Relaxed surfaces of BiSb7Te12 (C2/m)

Miller indices refer to the conventional cell with roughly a = 15.2 Å, b = 17.5 Å, c = 12.1 Å, beta = 114.7°. A slab's termination, or an adsorbate's site, needn't be the most stable one. Unless it was free, the lattice is the bulk crystal's, which may come from another functional.

A (001) slab (2 Bi, 14 Sb and 24 Te atoms), relaxed in r2SCAN+D4:
40
Lattice="11.3852 0 0 -1.6189 11.2695 0 0 0 21.8854" pbc="T T F"
Te 10.483 2.354 7.228
Te 3.322 3.834 7.227
Te 0.84 10.711 7.228
Te 6.493 0.933 7.271
Te 7.325 5.179 7.278
Te 0.001 6.56 7.271
Te 4.084 7.987 7.278
Te 8.137 9.39 7.287
Bi 1.641 1.894 8.928
Sb 5.705 3.303 8.948
Sb 9.749 4.674 8.922
Sb 2.458 6.117 8.948
Sb 3.24 10.315 8.922
Sb 8.925 0.472 8.957
Sb 6.525 7.53 8.992
Sb -0.802 8.902 8.957
Te 0 0 10.943
Te 4.083 1.408 10.942
Te 8.134 2.818 10.943
Te 0.813 4.241 10.942
Te 4.883 5.635 10.943
Te 8.953 7.028 10.943
Te 1.632 8.452 10.943
Te 5.684 9.861 10.943
Sb 10.568 2.368 12.928
Sb 3.241 3.74 12.894
Sb 7.308 5.152 12.938
Sb 4.061 7.967 12.938
Sb 0.841 10.798 12.928
Sb 6.526 0.955 12.964
Sb 0.017 6.596 12.964
Bi 8.125 9.375 12.958
Te 1.629 1.88 14.599
Te 5.682 3.282 14.607
Te 9.766 4.71 14.614
Te 2.441 6.091 14.607
Te 3.273 10.336 14.614
Te 8.927 0.559 14.658
Te 6.444 7.436 14.658
Te -0.716 8.915 14.658
